Relaxed surfaces of Y2SrGe4O12 (P4/nbm)

Miller indices refer to the conventional cell with roughly a = 10.3 Å, c = 4.9 Å. A slab's termination, or an adsorbate's site, needn't be the most stable one. Unless it was free, the lattice is the bulk crystal's, which may come from another functional.

A (201) slab (24 Ge, 72 O, 6 Sr and 12 Y atoms), relaxed in r2SCAN with the first 38 atoms held:
114
Lattice="10.2395 0 0 0 14.3875 0 0 0 25.4702" pbc="T T F"
O 6.849 2.203 11.297
O 3.391 9.396 11.297
O 0.512 5.576 11.524
O 9.727 12.77 11.524
O 3.776 1.33 11.597
O 6.464 8.524 11.597
Y 0 3.456 11.838
Y 5.12 3.456 11.838
Ge 5.425 7.053 11.838
Ge 9.934 7.053 11.838
Y 0 10.65 11.838
Y 5.12 10.65 11.838
Ge 0.305 14.247 11.838
Ge 4.815 14.247 11.838
O 6.464 5.583 12.079
O 3.776 12.777 12.079
O 9.727 1.336 12.152
O 0.512 8.53 12.152
O 3.391 4.71 12.379
O 6.849 11.904 12.379
O 8.51 3.981 13.098
O 1.729 11.175 13.098
O 5.632 0.154 13.319
O 8.896 6.793 13.305
O 4.608 7.348 13.319
O 1.344 13.987 13.305
Ge 7.68 5.449 13.422
Ge 2.56 12.642 13.422
Sr 7.68 1.635 13.636
Sr 2.56 8.828 13.636
Ge 2.56 5.014 13.85
Ge 7.68 12.208 13.85
O 5.632 3.115 13.953
O 1.344 3.67 13.967
O 4.608 10.309 13.953
O 8.896 10.864 13.967
O 1.729 6.482 14.174
O 8.51 13.675 14.174
O 4.941 4.549 7.375
O 5.299 11.742 7.375
O 0.274 1.9 7.655
O 9.966 9.094 7.655
O 0.423 4.949 8.338
O 9.817 12.143 8.338
O 6.502 2.034 8.425
O 3.737 9.228 8.425
O 2.956 0.573 8.592
Ge 5.37 3.39 8.597
Y 5.721 6.262 8.579
Y 9.988 7.117 8.55
O 7.283 7.767 8.592
Ge 4.87 10.584 8.597
Y 4.519 13.456 8.579
Y 0.251 14.311 8.55
Ge 0.206 3.26 8.685
Ge 10.034 10.454 8.685
O 8.551 0.412 9.413
O 1.689 7.606 9.413
O 3.959 2.99 9.635
O 6.28 10.183 9.635
O 6.149 4.499 9.719
O 4.091 11.692 9.719
Ge 7.68 1.898 9.818
O 8.998 3.172 9.752
Ge 2.559 9.091 9.818
O 1.242 10.365 9.752
O 1.464 2.927 10.042
O 8.775 10.121 10.042
Ge 2.771 1.57 10.054
Ge 7.469 8.764 10.054
Sr 2.537 5.382 10.178
Sr 7.702 12.576 10.178
O 4.598 6.8 10.293
O 5.642 13.994 10.293
O 1.34 0.25 10.414
O 8.9 7.444 10.414
O 6.847 5.776 14.871
O 3.393 12.97 14.871
O 3.754 4.87 15.119
O 6.486 12.064 15.119
O 3.883 1.865 15.381
O 9.635 1.893 15.366
O 0.605 9.086 15.366
O 6.357 9.059 15.381
Ge 4.833 3.397 15.471
Ge 5.406 10.59 15.471
Ge 0.516 3.208 15.647
Y 5.036 6.867 15.637
Ge 9.723 10.402 15.647
Y 5.203 14.061 15.637
Y 0.292 6.778 15.808
Y 9.947 13.972 15.808
O 6.72 1.276 15.935
O 3.52 8.47 15.935
O 9.965 4.675 16.067
O 0.274 11.869 16.067
O 1.575 0.101 16.556
O 8.665 7.295 16.556
Ge 2.787 1.303 16.701
Ge 7.452 8.497 16.701
O 1.821 2.821 16.794
O 5.529 4.133 16.821
O 8.418 10.015 16.794
O 4.71 11.327 16.821
Ge 7.96 1.516 17.139
Ge 2.279 8.71 17.139
Sr 7.65 5.083 17.316
Sr 2.589 12.276 17.316
O 4.014 0.269 17.425
O 1.585 7.182 17.445
O 6.226 7.462 17.425
O 8.654 14.376 17.445
O 8.199 2.896 18.024
O 2.04 10.09 18.024
